Relaxed surfaces of AuNi26IrPt4BGe30Sb (Pm)

Miller indices refer to the conventional cell with roughly a = 10.8 Å, b = 7.0 Å, c = 11.8 Å, beta = 89.7°. A slab's termination, or an adsorbate's site, needn't be the most stable one. Unless it was free, the lattice is the bulk crystal's, which may come from another functional.

A (011) slab with NH3 added as an adsorbate (Au2B2Ge60H3Ir2NNi52Pt8Sb2), relaxed in r2SCAN with the first 64 atoms held:
132
Lattice="10.7585 0 0 0.0535 13.758 0 0 0 25.471" pbc="T T F"
Sb 1.704 12.386 5.704
Ge 1.706 5.449 6.012
Ge 6.938 5.435 6.036
Ge 0.974 9.017 6.007
Ge 6.152 9.017 5.976
Ge 6.939 12.415 6.035
Ge 0.879 2.078 6.104
Ge 6.198 2.07 6.065
Ni 2.6 0.713 6.89
Pt 7.902 7.569 6.905
Ni 5.289 11.005 6.948
Ni 10.755 11.031 6.948
Ni 7.873 0.68 6.956
Ni 5.283 4.104 7.001
Ni 10.708 4.077 6.96
Ni 2.579 7.557 7.03
Ni 10.731 0.037 7.116
Pt 10.719 6.879 7.07
Ni 7.842 10.38 7.135
Ni 5.323 0.033 7.191
Ni 7.84 3.414 7.177
Ni 2.514 3.452 7.207
Ni 5.301 6.873 7.184
Ni 2.593 10.344 7.155
Ge 8.97 12.377 7.748
Ge 9.592 2.03 7.832
Ge 9.692 9.072 7.82
Ge 4.265 2.061 7.879
Ge 8.958 5.366 7.913
Ge 3.593 5.482 7.907
Ge 4.273 8.908 7.898
Ge 3.624 12.402 7.858
Ge 1.614 0.422 8.906
Ge 1.101 10.538 8.938
Ge 6.892 0.274 9.005
Ge 0.946 3.713 9.007
Ge 6.314 3.688 9.017
Ge 6.835 7.042 9.043
Ge 6.255 10.632 8.976
Ge 1.517 7.109 9.061
Ni 2.662 2.326 9.726
Ni 7.95 2.28 9.803
Ni 5.224 5.647 9.826
Ni 10.631 5.655 9.822
Ni 2.664 9.073 9.774
Pt 7.937 9.115 9.809
Ni 5.276 12.615 9.774
Au 10.746 12.637 9.761
Ni 5.294 1.703 10.127
Ni 10.589 1.722 10.061
Ni 2.568 5.111 10.142
Ni 2.629 12.044 10.111
Ni 7.908 5.09 10.155
Ni 5.255 8.565 10.159
Ir 8.067 11.939 10.172
Pt 10.642 8.765 10.304
Ge 3.642 0.267 10.937
Ge 8.891 0.361 11.009
Ge 4.256 3.706 10.97
Ge 9.597 3.71 10.968
Ge 8.987 7.021 11.044
Ge 3.637 7.091 10.98
B 9.361 10.506 11.017
Ge 4.207 10.572 10.978
Ge 6.256 12.346 11.926
Sb 1.488 2.003 11.95
Ge 6.88 1.995 11.963
Ge 0.93 5.415 11.968
Ge 6.29 5.375 11.968
Ge 6.842 8.73 12.021
Ge 1.722 8.776 12.012
Ge 1.064 12.331 12.047
Ni 5.234 0.549 12.808
Ni 2.614 4.046 12.831
Ni 7.947 3.977 12.829
Ni 10.656 7.368 12.832
Pt 10.639 10.25 12.829
Pt 7.91 10.804 12.84
Ni 5.234 7.334 12.853
Ni 2.647 10.847 12.889
Ni 10.567 0.489 12.952
Ni 7.849 0.027 13.115
Ni 5.319 3.431 13.104
Ni 10.612 3.505 13.138
Ni 2.56 6.832 13.12
Ni 7.872 6.811 13.128
Ni 5.282 10.297 13.106
Ni 2.625 13.754 13.137
Ge 3.693 2.008 13.94
Ge 8.95 2.003 13.86
Ge 4.215 5.402 13.933
Ge 3.698 8.821 13.928
Ge 4.247 12.297 13.904
Ge 9.589 12.329 13.895
Ge 9.546 5.431 13.952
Ge 9.043 8.715 13.997
Ge 6.196 0.215 15.041
Ge 1.584 3.756 15.029
Ge 0.953 0.147 15.081
Ge 6.912 3.666 15.066
Ge 0.909 7.047 15.064
Ge 6.292 7.046 15.083
Ge 1.544 10.414 15.067
Ge 6.93 10.405 15.164
Ni 2.707 12.475 15.715
Ni 5.185 2.23 15.786
Ni 2.685 5.698 15.761
Ni 8.01 5.671 15.78
Ni 5.186 9.044 15.772
Ni 10.562 9.043 15.811
Ni 2.64 1.578 15.945
Ni 2.638 8.395 15.932
Ir 8.02 1.54 16.035
Ni 5.221 5.005 15.971
Ni 10.562 5.011 15.977
Ni 7.994 8.385 16.017
Ni 5.232 11.873 15.956
Pt 7.961 12.506 16.017
Au 10.707 2.214 16.092
Pt 10.619 11.917 16.092
Ge 4.238 0.129 16.849
B 9.433 0.107 16.756
Ge 3.545 3.61 16.84
Ge 3.569 10.443 16.807
Ge 4.31 7.026 16.878
Ge 9.679 7.006 16.889
Ge 8.756 3.711 17.008
Ge 8.904 10.33 17.069
N 9.787 0.142 18.331
H 0.038 0.182 18.474
H 9.366 0.963 18.766
H 9.487 13.058 18.786

A (011) slab with NH3 added as an adsorbate (Au2B2Ge60H3Ir2NNi52Pt8Sb2), relaxed in r2SCAN with the first 64 atoms held:
132
Lattice="10.7585 0 0 0.0535 13.758 0 0 0 25.471" pbc="T T F"
Sb 1.704 12.386 5.704
Ge 1.706 5.449 6.012
Ge 6.938 5.435 6.036
Ge 0.974 9.017 6.007
Ge 6.152 9.017 5.976
Ge 6.939 12.415 6.035
Ge 0.879 2.078 6.104
Ge 6.198 2.07 6.065
Ni 2.6 0.713 6.89
Pt 7.902 7.569 6.905
Ni 5.289 11.005 6.948
Ni 10.755 11.031 6.948
Ni 7.873 0.68 6.956
Ni 5.283 4.104 7.001
Ni 10.708 4.077 6.96
Ni 2.579 7.557 7.03
Ni 10.731 0.037 7.116
Pt 10.719 6.879 7.07
Ni 7.842 10.38 7.135
Ni 5.323 0.033 7.191
Ni 7.84 3.414 7.177
Ni 2.514 3.452 7.207
Ni 5.301 6.873 7.184
Ni 2.593 10.344 7.155
Ge 8.97 12.377 7.748
Ge 9.592 2.03 7.832
Ge 9.692 9.072 7.82
Ge 4.265 2.061 7.879
Ge 8.958 5.366 7.913
Ge 3.593 5.482 7.907
Ge 4.273 8.908 7.898
Ge 3.624 12.402 7.858
Ge 1.614 0.422 8.906
Ge 1.101 10.538 8.938
Ge 6.892 0.274 9.005
Ge 0.946 3.713 9.007
Ge 6.314 3.688 9.017
Ge 6.835 7.042 9.043
Ge 6.255 10.632 8.976
Ge 1.517 7.109 9.061
Ni 2.662 2.326 9.726
Ni 7.95 2.28 9.803
Ni 5.224 5.647 9.826
Ni 10.631 5.655 9.822
Ni 2.664 9.073 9.774
Pt 7.937 9.115 9.809
Ni 5.276 12.615 9.774
Au 10.746 12.637 9.761
Ni 5.294 1.703 10.127
Ni 10.589 1.722 10.061
Ni 2.568 5.111 10.142
Ni 2.629 12.044 10.111
Ni 7.908 5.09 10.155
Ni 5.255 8.565 10.159
Ir 8.067 11.939 10.172
Pt 10.642 8.765 10.304
Ge 3.642 0.267 10.937
Ge 8.891 0.361 11.009
Ge 4.256 3.706 10.97
Ge 9.597 3.71 10.968
Ge 8.987 7.021 11.044
Ge 3.637 7.091 10.98
B 9.361 10.506 11.017
Ge 4.207 10.572 10.978
Ge 6.247 12.34 11.922
Sb 1.482 2.007 11.951
Ge 6.893 1.993 11.975
Ge 0.926 5.406 11.974
Ge 6.294 5.373 11.976
Ge 6.84 8.723 12.021
Ge 1.73 8.779 12.007
Ge 1.063 12.341 12.046
Ni 5.244 0.554 12.814
Ni 2.611 4.043 12.84
Ni 10.662 7.37 12.82
Pt 10.644 10.243 12.818
Pt 7.909 10.8 12.833
Ni 7.947 3.963 12.854
Ni 5.228 7.337 12.856
Ni 2.644 10.859 12.898
Ni 10.543 0.51 12.959
Ni 2.58 0.001 13.118
Ni 5.323 3.437 13.109
Ni 10.589 3.482 13.143
Ni 2.56 6.832 13.117
Ni 7.874 6.811 13.129
Ni 5.277 10.294 13.104
Ni 7.901 13.753 13.097
Ge 3.695 2.015 13.94
Ge 8.916 1.986 13.947
Ge 4.215 5.404 13.935
Ge 9.556 5.425 13.943
Ge 3.686 8.826 13.927
Ge 4.253 12.304 13.905
Ge 9.615 12.314 13.853
Ge 9.047 8.712 13.991
Ge 6.192 0.256 15.044
Ge 1.561 3.737 15.039
Ge 0.915 7.079 15.045
Ge 0.983 0.215 15.05
Ge 6.937 3.682 15.109
Ge 6.289 7.053 15.089
Ge 6.907 10.385 15.142
Ge 1.521 10.465 15.079
Ni 2.666 5.703 15.748
Ni 2.695 12.504 15.698
Ni 5.184 2.268 15.782
Ni 8.038 5.705 15.76
Ni 5.165 9.05 15.774
Ni 10.565 9.08 15.798
Ni 2.624 8.425 15.934
Pt 7.935 12.489 15.926
Ni 2.644 1.607 15.956
Ni 5.215 5.013 15.977
Ni 10.604 5.056 15.966
Ni 8.001 8.392 16.01
Ni 5.228 11.883 15.959
Pt 10.59 12.025 16.123
Ir 8.041 1.543 16.205
Au 10.727 2.225 16.252
B 9.488 0.125 16.38
Ge 4.222 0.135 16.847
Ge 3.537 3.635 16.846
Ge 3.557 10.469 16.801
Ge 4.285 7.033 16.866
Ge 9.698 7.043 16.904
Ge 8.898 10.349 17.049
Ge 8.83 3.845 17.061
H 6.751 0.38 18.346
N 7.261 1.258 18.303
H 6.628 2.005 18.57
H 8.017 1.227 18.978
